Relaxed structures from a DFT study of F at the asymmetric 104° grain boundary (2 -3 5)/(-1 0 -1) in MnP-type NiSi

They can include metastable forms and reference structures, such as a clean host or a free molecule. Learned potentials proposed many of the starting structures, and made any amorphous part.

A form of the boundary (F8Ni158Si158), relaxed in r2SCAN:
324
Lattice="8.2657 0 -0.0032 -1.4951 15.2944 -0.0095 -1.7252 7.3397 30.748" pbc="T T T"
Si 2.775 13.956 0.04
Si 3.797 9.481 0.296
Ni 6.941 11.552 0.332
Ni 2.863 11.593 0.364
Si -0.272 15.29 0.505
Ni 0.703 13.199 0.63
Ni 4.882 13.259 0.646
Si 1.888 3.718 0.85
Si 0.908 8.211 0.796
Ni 0.957 5.83 0.913
Ni 5.046 5.774 0.892
Si 0.803 10.832 0.879
Ni 7.119 7.426 1.265
Ni 3.026 7.48 1.284
Si 7.327 2.396 1.378
Si 7.156 5.037 1.403
Si 6.215 9.545 1.369
Ni 1.774 15.263 1.7
Ni 5.962 15.329 1.737
Ni 5.271 1.635 1.903
Ni 1.192 1.711 1.941
Si 4.299 3.739 1.9
Si -1.331 13.237 1.852
Si 3.896 14.574 2.344
Si 4.109 11.928 2.377
Si 5.101 7.432 2.47
Ni 0.014 9.507 2.584
Ni 4.196 9.548 2.591
Ni 2.042 11.165 2.9
Ni 6.222 11.204 2.922
Si 1.104 13.292 2.921
Si 2.181 6.175 2.963
Si 3.222 1.672 3.117
Ni 6.344 3.698 3.096
Ni 2.263 3.794 3.108
Si 2.157 8.813 3.131
Ni 0.122 5.382 3.389
Ni 4.298 5.414 3.432
Si -0.746 7.52 3.571
Si 0.211 3.004 3.661
Si -1.029 15.633 3.688
Si 0.015 11.196 4.123
Ni 3.156 13.231 4.089
Ni -0.937 13.305 4.1
Si 5.66 1.667 4.165
Ni 5.152 14.884 4.308
Ni 1.035 14.918 4.55
Si 6.349 5.378 4.579
Ni 5.511 7.528 4.732
Si 5.435 9.9 4.66
Si 5.273 12.537 4.69
Ni 1.324 7.487 4.753
Si 3.443 4.048 5.14
Si 3.424 6.718 5.196
Ni -0.718 9.17 5.187
Si 2.431 11.177 5.208
Ni 7.725 1.655 5.333
Ni 3.634 1.754 5.295
Ni 3.404 9.067 5.289
Si 3.144 14.917 5.642
Ni 1.348 3.381 5.692
Ni 5.588 3.355 5.72
Si 0.384 5.442 5.669
Si 0.072 16.444 6.002
Si 0.453 13.506 6.264
Ni 4.503 11.141 6.377
Ni 0.367 11.232 6.398
Si 1.395 9.156 6.488
Ni 6.593 12.8 6.591
Si 5.809 15.002 6.571
Ni 2.71 12.851 6.686
Ni 2.417 5.357 6.786
Ni 6.654 5.509 6.808
Si 6.812 7.841 6.881
Si 7.512 3.209 6.967
Ni 4.68 7.192 7.075
Si 6.561 10.414 7.055
Si 4.848 1.784 7.197
Si 4.563 4.847 7.249
Ni 0.681 7.121 7.157
F 0.039 16.343 7.602
Si 4.001 9.333 7.826
Ni 3.815 14.957 7.805
Si 4.767 12.716 8.015
F 0.732 14.206 8.019
Si 1.405 3.887 8.223
F 3.966 2.64 8.279
Si 2.916 6.839 8.396
Si 1.065 10.944 8.54
Si 2.238 13.695 8.819
Ni 6.053 14.303 8.783
Ni 1.971 8.876 8.907
Ni 6.077 8.889 8.854
Ni 3.21 11.392 8.895
Ni -0.985 11.724 8.878
Si 7.093 4.908 9.003
Si -0.143 7.936 9.07
Si 5.006 16.371 9.079
Ni -0.382 2.815 9.175
Ni 4.991 5.733 9.219
Ni 0.94 5.88 9.24
F 1.334 16.308 9.5
Ni 3.052 15.574 10.236
Ni 4.132 9.586 10.396
Ni 0.074 9.777 10.389
Ni 1.212 12.45 10.388
Ni 5.29 12.507 10.364
Si -0.791 13.569 10.437
Ni 5.78 3.657 10.528
Ni 1.549 3.754 10.527
Si 3.671 4.525 10.625
Ni 7.057 6.624 10.574
Ni 2.904 6.738 10.621
Si 6.223 10.49 10.571
Ni -1.514 15.842 10.581
Si 5.035 7.549 10.667
Si 0.42 16.877 10.715
Si 4.859 14.694 11.074
Si 2.07 8.818 11.228
Si 3.293 11.677 11.158
Si 0.815 5.803 11.438
Si -2.072 17.978 11.403
Si 2.245 14.039 11.773
Si 3.711 17.145 11.829
Si -0.279 8.088 12.048
Si 6.65 4.99 12.095
Si 0.98 11.003 12.087
Si 6.327 12.266 12.467
Si -0.5 15.334 12.535
Si 2.478 3.178 12.604
Si 5.065 9.253 12.595
Ni 1.62 16.242 12.631
Si 3.829 6.244 12.686
Ni 0.18 13.167 12.659
Ni 4.26 13.159 12.697
Ni 4.568 4.059 12.789
Ni -1.093 10.134 12.773
Ni 5.664 16.218 12.799
Ni 0.409 4.092 12.903
Ni 5.936 7.149 12.858
Ni 1.768 7.222 12.905
Ni 3.016 10.123 12.864
Ni -1.812 14.043 14.077
Ni 2.267 14.103 14.086
Ni -0.404 17.154 14.123
Ni 3.667 17.158 14.138
Ni 2.515 4.98 14.228
Ni 5.156 11.026 14.176
Ni 6.586 4.993 14.319
Ni 3.884 8.02 14.275
Ni -0.307 8.054 14.327
Ni 0.967 11.03 14.303
Si 3.08 11.948 14.339
Si 4.389 14.972 14.286
Si 5.785 18.07 14.334
Si 0.46 5.887 14.472
Si 1.823 8.905 14.532
Si 0.223 13.185 14.923
Si 1.598 16.253 14.921
Si -1.092 10.162 15.048
Si 4.522 4.029 15.051
Si 5.901 7.131 15.124
Si -0.868 15.483 15.628
Si 6.125 12.452 15.704
Si 0.511 18.585 15.701
Si 3.436 6.361 15.831
Si 4.81 9.429 15.829
Si 3.21 13.709 16.22
Si 4.573 16.727 16.28
Si -0.752 4.544 16.418
Si 1.954 10.666 16.413
Ni 4.067 11.583 16.45
Ni 5.34 14.559 16.425
Ni -1.552 17.621 16.434
Si 0.644 7.642 16.466
Ni 1.15 14.594 16.477
Ni 2.518 17.634 16.525
Ni 1.367 5.456 16.614
Ni 5.438 5.46 16.629
Ni -0.122 11.588 16.576
Ni 2.766 8.511 16.666
Ni 6.846 8.571 16.675
Ni 3.265 15.391 17.847
Ni 4.624 18.522 17.849
Ni 2.018 12.491 17.889
Ni -0.903 15.465 17.894
Ni -0.63 6.396 17.954
Ni 6.127 12.48 17.98
Ni 0.466 18.555 17.963
Ni 3.413 6.372 18.121
Ni 4.854 9.447 18.093
Ni 0.774 9.455 18.055
Si 1.205 16.37 18.066
Si 2.556 19.436 18.149
Si 5.534 7.28 18.217
Si -0.031 13.361 18.157
Si -1.293 10.348 18.285
Si 4.053 11.611 18.666
Si 5.313 14.526 18.704
Si -1.616 17.624 18.657
Si 1.323 5.469 18.923
Si 2.788 8.575 18.979
Si 7.105 4.636 19.349
Si 4.218 16.811 19.315
Si 2.964 13.796 19.525
Si 1.74 10.937 19.594
Si 0.174 7.92 19.679
Si 4.613 5.737 20.037
Si -0.001 15.065 20.085
Ni 2.129 15.876 20.131
Si 1.363 18.089 20.128
Ni 6.548 6.772 20.171
Si -1.189 12.124 20.181
Ni -2.023 15.99 20.178
Ni 3.485 18.86 20.225
Ni -0.746 18.957 20.224
Si 5.825 9.045 20.315
Ni -0.257 10.107 20.388
Ni 3.822 10.164 20.364
Ni 4.96 12.836 20.364
Ni 0.901 13.027 20.356
Ni 1.981 7.04 20.516
F 3.7 6.306 21.253
Ni 4.094 16.734 21.512
Ni 0.042 16.881 21.533
Ni 5.416 19.799 21.578
Si 0.027 6.243 21.673
Si 5.176 14.678 21.682
Si -2.059 17.706 21.749
Ni 3.063 13.738 21.845
Si 2.795 8.919 21.933
Ni 6.018 10.89 21.874
Ni 1.823 11.222 21.857
Ni -1.043 13.725 21.898
Ni -1.019 8.311 21.969
Si 3.969 11.67 22.212
Si 2.118 15.775 22.356
Si 3.628 18.727 22.53
F 1.067 19.974 22.474
F 4.302 8.407 22.734
Si 0.266 9.898 22.737
Ni 1.219 7.657 22.947
Si 1.033 13.281 22.926
F 4.995 6.271 23.151
Si 0.471 17.767 23.503
Ni 4.353 15.493 23.596
Si 0.186 20.83 23.555
Si -1.527 12.2 23.697
Ni 0.354 15.422 23.677
Si -2.478 19.405 23.785
Si -1.779 14.773 23.871
Ni -1.621 17.105 23.944
Ni 2.616 17.257 23.966
Ni 2.324 9.763 24.066
Si -0.775 7.612 24.181
Ni -1.559 9.814 24.161
Si 3.639 13.458 24.264
Ni 4.667 11.382 24.354
Ni 0.531 11.473 24.376
Si 4.581 9.107 24.488
Si 4.962 6.17 24.75
Ni -0.554 19.259 25.032
Si 1.89 7.697 25.11
Si 4.649 17.172 25.083
Ni 3.686 19.233 25.06
Ni -2.692 20.959 25.419
Si 2.603 11.437 25.544
Ni 1.629 13.547 25.463
Ni 1.4 20.86 25.457
Ni 5.751 13.444 25.565
Si 1.61 15.896 25.556
Si 1.59 18.566 25.612
Ni -0.477 15.086 26.02
Ni 3.71 15.127 25.999
Si -0.239 10.077 26.063
Si -0.402 12.714 26.092
Ni 3.999 7.696 26.202
Si -1.315 17.236 26.174
Ni -0.119 7.73 26.445
Si 5.018 11.418 26.629
Si -0.626 20.947 26.587
Ni 5.97 9.309 26.652
Ni 1.878 9.383 26.663
Si 6.062 6.981 27.064
Si 4.823 19.61 27.091
Si 5.78 15.094 27.181
Ni 0.736 17.2 27.32
Ni 4.912 17.232 27.363
Si 2.877 13.801 27.621
Ni 2.77 18.82 27.644
Si 1.812 20.942 27.635
Ni -1.31 18.916 27.657
Si 3.93 9.322 27.831
Ni -1.188 11.41 27.83
Si 2.852 16.439 27.79
Ni 2.992 11.449 27.852
Ni 0.837 13.066 28.161
Ni 5.02 13.107 28.168
Si -0.067 15.182 28.282
Si 1.138 8.04 28.408
Si 0.925 10.686 28.375
Ni 3.842 20.903 28.811
Ni -0.237 20.978 28.849
Si 6.364 9.376 28.901
Si 0.735 18.875 28.853
Ni -0.928 7.285 29.015
Ni 3.259 7.351 29.052
Si -2.123 17.577 29.349
Si -1.181 13.069 29.383
Si -2.294 20.218 29.374
Ni 2.007 15.134 29.468
Ni -2.085 15.188 29.487
Ni 4.076 16.783 29.839
Si 4.231 11.782 29.873
Ni -0.013 16.84 29.86
Si 3.146 18.896 29.902
Si 4.126 14.403 29.956
Ni 0.152 9.355 30.106
Ni 4.33 9.415 30.122
Si 5.306 7.324 30.247
Ni 2.171 11.021 30.388
Ni -1.908 11.062 30.421
Si 1.237 13.133 30.457
Si 2.259 8.658 30.712

A form of the boundary (F8Ni158Si158), relaxed in r2SCAN:
324
Lattice="8.2657 0 0.0078 -1.4951 15.2944 0.0058 -1.6127 7.3563 30.7694" pbc="T T T"
Si 2.776 13.966 0.044
Si 3.801 9.483 0.307
Ni 6.936 11.55 0.34
Ni 2.868 11.595 0.371
Si -0.268 15.294 0.512
Ni 0.704 13.2 0.63
Ni 4.881 13.257 0.648
Si 0.908 8.217 0.802
Si 1.882 3.717 0.852
Ni 0.955 5.835 0.902
Ni 5.044 5.771 0.881
Si 0.806 10.838 0.894
Ni 7.12 7.427 1.26
Ni 3.023 7.478 1.278
Si 7.334 2.4 1.37
Si 7.158 5.043 1.383
Si 6.222 9.545 1.382
Ni 1.775 15.268 1.715
Ni 5.958 15.332 1.73
Ni 5.269 1.641 1.882
Si 4.29 3.735 1.891
Si -1.331 13.239 1.85
Ni 1.19 1.71 1.963
Si 3.895 14.572 2.347
Si 4.116 11.918 2.378
Si 5.102 7.427 2.457
Ni 0.022 9.505 2.598
Ni 4.208 9.542 2.609
Ni 2.053 11.159 2.925
Ni 6.225 11.202 2.935
Si 1.109 13.277 2.909
Si 2.178 6.169 2.951
Ni 6.356 3.713 3.061
Ni 2.26 3.786 3.111
Si 2.165 8.807 3.136
Si 3.237 1.675 3.158
Ni 0.117 5.386 3.392
Ni 4.301 5.409 3.414
Si -0.753 7.525 3.57
Si 0.202 3.003 3.68
Si -1.049 15.629 3.693
Si 5.695 1.656 4.101
Si 0.02 11.179 4.149
Ni 3.156 13.216 4.099
Ni -0.927 13.286 4.1
Ni 5.161 14.851 4.307
Ni 1.052 14.967 4.469
Si 6.35 5.406 4.561
Ni 5.5 7.535 4.719
Si 5.447 9.906 4.687
Si 5.281 12.52 4.705
Ni 1.315 7.485 4.752
Si 3.463 4.043 5.124
Si 3.413 6.713 5.153
Ni -0.723 9.147 5.222
Si 2.442 11.176 5.24
Ni 3.733 1.735 5.344
Ni 3.411 9.063 5.298
Ni 7.691 1.643 5.392
Ni 5.632 3.415 5.584
Ni 1.357 3.39 5.687
Si 0.38 5.452 5.68
Si 3.091 14.836 5.673
Si 0.101 16.443 5.992
Si 0.466 13.436 6.057
Ni 4.502 11.143 6.41
Ni 0.375 11.189 6.428
Si 1.412 9.135 6.503
Ni 6.633 12.773 6.604
Si 5.927 14.941 6.579
Ni 2.476 5.371 6.771
Ni 6.575 5.439 6.826
Ni 2.619 12.829 6.8
Si 4.192 16.847 6.801
Si 7.599 3.33 6.947
Si 6.779 7.775 6.887
Ni 4.636 7.127 7.036
Si 6.558 10.373 7.117
Ni 0.678 7.112 7.163
Si 4.527 4.57 7.373
F 0.132 16.393 7.589
Si 4.016 9.305 7.813
Ni 3.869 14.883 7.82
Si 4.802 12.71 8.043
F 4.252 3.153 8.179
Si 1.479 3.957 8.258
Si 2.943 6.835 8.406
Si 1.133 10.965 8.544
F 0.829 14.449 8.487
Ni 6.105 14.301 8.81
Ni 6.035 8.745 8.87
Ni 2.003 8.871 8.928
Ni 3.274 11.363 8.924
Ni -0.917 11.75 8.879
Si 2.245 13.787 8.942
Si 7.186 4.968 8.997
Si -0.119 7.972 9.08
Si 5.045 16.403 9.113
Ni -0.309 2.859 9.159
Ni 5.107 5.875 9.155
Ni 0.988 5.945 9.277
F 1.625 16.687 9.406
Ni 3.144 15.66 10.257
Ni 4.179 9.575 10.429
Ni 0.145 9.806 10.418
Ni 1.265 12.378 10.416
Ni 5.351 12.498 10.375
Ni 1.632 3.827 10.546
Ni 5.877 3.755 10.539
Si 6.273 10.466 10.528
Si -0.739 13.551 10.451
Ni -1.38 15.887 10.546
Si 3.776 4.618 10.643
Ni 7.12 6.649 10.605
Ni 2.955 6.777 10.637
Si 0.568 16.936 10.628
Si 5.083 7.549 10.75
Si 4.967 14.724 11.048
Si 3.356 11.669 11.185
Si 2.121 8.838 11.259
Si -0.476 2.726 11.383
Si 0.882 5.851 11.474
Si 2.308 14.056 11.713
Si 3.821 17.221 11.827
Si 6.739 5.024 12.138
Si -0.214 8.117 12.08
Si 1.04 10.998 12.14
Si 6.391 12.271 12.472
Si -0.399 15.367 12.502
Si 2.564 3.208 12.586
Si 5.125 9.272 12.625
Ni 0.251 13.192 12.644
Ni 1.722 16.276 12.579
Si 3.886 6.276 12.716
Ni 4.327 13.195 12.672
Ni 4.649 4.098 12.807
Ni -1.038 10.145 12.798
Ni 5.765 16.253 12.772
Ni 0.495 4.125 12.915
Ni 6.004 7.171 12.897
Ni 3.077 10.125 12.904
Ni 1.829 7.256 12.95
Ni 2.351 14.138 14.048
Ni -1.727 14.076 14.056
Ni -0.31 17.185 14.092
Ni 3.756 17.195 14.128
Ni 5.228 11.042 14.188
Ni 2.591 5.011 14.251
Ni 6.657 5.023 14.348
Ni 3.948 8.033 14.318
Ni 1.04 11.046 14.34
Si 3.152 11.979 14.324
Si 4.476 15.007 14.256
Si 5.875 18.099 14.327
Ni -0.242 8.069 14.367
Si 0.532 5.906 14.505
Si 1.889 8.922 14.586
Si 0.309 13.216 14.908
Si 1.688 16.285 14.883
Si 4.595 4.063 15.069
Si -1.022 10.179 15.076
Si 5.963 7.15 15.167
Si -0.776 15.515 15.601
Si 6.209 12.487 15.691
Si 0.592 18.602 15.699
Si 3.499 6.38 15.884
Si 4.877 9.45 15.86
Si 3.298 13.744 16.182
Si 4.654 16.759 16.262
Si -0.689 4.566 16.441
Si 2.035 10.686 16.444
Ni 4.146 11.619 16.428
Ni 1.239 14.632 16.45
Ni 5.429 14.597 16.4
Ni -1.471 17.643 16.419
Si 0.711 7.658 16.512
Ni 2.596 17.654 16.517
Ni 1.431 5.47 16.639
Ni -0.041 11.623 16.58
Ni 5.497 5.48 16.676
Ni 2.836 8.527 16.719
Ni 6.914 8.59 16.711
Ni 3.357 15.409 17.817
Ni 2.11 12.54 17.863
Ni -0.818 15.495 17.871
Ni 4.692 18.54 17.853
Ni -0.578 6.413 17.996
Ni 6.225 12.521 17.969
Ni 0.538 18.567 17.96
Ni 0.859 9.47 18.096
Ni 4.935 9.474 18.123
Si 0.061 13.393 18.143
Si 1.301 16.39 18.052
Ni 3.465 6.389 18.188
Si 2.623 19.457 18.182
Si 5.586 7.298 18.266
Si -1.204 10.394 18.296
Si 4.147 11.667 18.628
Si -1.553 17.641 18.63
Si 5.4 14.549 18.687
Si 1.366 5.444 18.941
Si 2.879 8.609 19.055
Si 4.304 16.814 19.294
Si 7.158 4.644 19.378
Si 3.066 13.827 19.509
Si 1.831 10.997 19.583
Si 0.22 7.942 19.72
Si 0.104 15.116 20.018
Si 4.619 5.729 20.14
Ni 2.232 15.888 20.131
Si 1.411 18.047 20.125
Ni 6.567 6.778 20.221
Si -1.086 12.199 20.239
Ni -1.933 16.016 20.162
Ni 3.555 18.839 20.222
Ni -0.691 18.91 20.229
Si 5.925 9.114 20.317
Ni 5.042 12.859 20.349
Ni 1.008 13.091 20.339
Ni -0.165 10.168 20.393
Ni 3.922 10.287 20.351
Ni 2.043 7.005 20.51
F 3.562 5.978 21.361
Ni 4.198 16.72 21.491
Ni 0.08 16.79 21.613
Ni 5.496 19.807 21.609
Si 0.142 6.262 21.655
Si 5.306 14.693 21.687
Si 2.942 8.878 21.826
Ni 1.913 11.302 21.844
Ni 3.184 13.794 21.839
Si -1.999 17.697 21.771
Ni 6.104 10.915 21.888
Ni -0.848 13.92 21.898
Ni -0.918 8.364 21.957
Si 4.054 11.7 22.224
F 4.358 8.216 22.281
Si 2.244 15.83 22.362
Si 3.708 18.708 22.509
F 0.935 19.512 22.588
Si 0.385 9.955 22.724
Ni 1.317 7.782 22.947
Si 1.171 13.36 22.954
F 5.055 6.273 23.179
Si 0.659 18.095 23.394
Ni 4.509 15.554 23.604
Si -1.371 12.292 23.651
Ni 0.551 15.538 23.731
Si -2.413 19.335 23.82
Si -1.592 14.89 23.881
Ni -1.389 17.226 23.942
Si 0.995 5.818 23.966
Ni 2.568 9.836 23.967
Ni 2.711 17.294 23.997
Si -0.74 7.724 24.189
Ni -1.446 9.892 24.163
Ni 4.811 11.477 24.339
Si 3.774 13.531 24.264
Ni 0.685 11.522 24.357
Si 4.721 9.23 24.711
Si 5.085 6.222 24.776
Si 2.095 7.829 25.095
Si 4.807 17.213 25.087
Ni 3.83 19.276 25.081
Ni -0.446 19.251 25.183
Ni 1.453 20.93 25.424
Ni -2.504 21.022 25.375
Si 2.745 11.489 25.528
Ni 5.91 13.519 25.545
Ni 1.776 13.602 25.469
Si 1.773 15.952 25.615
Si 1.724 18.622 25.643
Ni -0.313 15.13 26.049
Ni 3.872 15.181 26.016
Si -0.094 10.145 26.062
Si -0.261 12.76 26.08
Si -1.163 17.259 26.206
Ni 4.135 7.698 26.299
Ni 0.026 7.814 26.461
Si 5.166 11.487 26.619
Ni 2.031 9.449 26.669
Ni 6.114 9.379 26.668
Si -0.508 21.009 26.667
Si 6.236 7.036 27.074
Si 4.985 19.663 27.088
Si 5.939 15.14 27.197
Ni 0.886 17.256 27.353
Ni 5.07 17.279 27.376
Si 3.022 13.858 27.632
Si 1.95 20.99 27.609
Ni 2.927 18.879 27.656
Ni -1.169 18.953 27.706
Ni -1.038 11.463 27.832
Ni 3.134 11.507 27.843
Si 3.009 16.497 27.817
Si 4.078 9.388 27.859
Ni 0.979 13.123 28.159
Ni 5.165 13.16 28.169
Si 0.085 15.238 28.311
Si 1.291 8.094 28.421
Si 1.071 10.747 28.389
Ni 3.997 20.955 28.804
Si -1.748 9.427 28.909
Si 0.897 18.93 28.877
Ni -0.082 21.024 28.885
Ni -0.771 7.333 29.038
Ni 3.412 7.398 29.052
Si -1.035 13.12 29.385
Si -1.972 17.622 29.385
Si -2.147 20.265 29.398
Ni -1.934 15.238 29.508
Ni 2.163 15.187 29.49
Si 4.381 11.827 29.873
Ni 4.232 16.831 29.865
Ni 0.143 16.894 29.887
Si 3.305 18.948 29.915
Si 4.279 14.448 29.966
Ni 0.306 9.408 30.12
Ni 4.483 9.465 30.137
Si 5.454 7.371 30.256
Ni -1.749 11.115 30.427
Ni 2.319 11.07 30.397
Si 1.386 13.183 30.461
Si 2.41 8.699 30.724
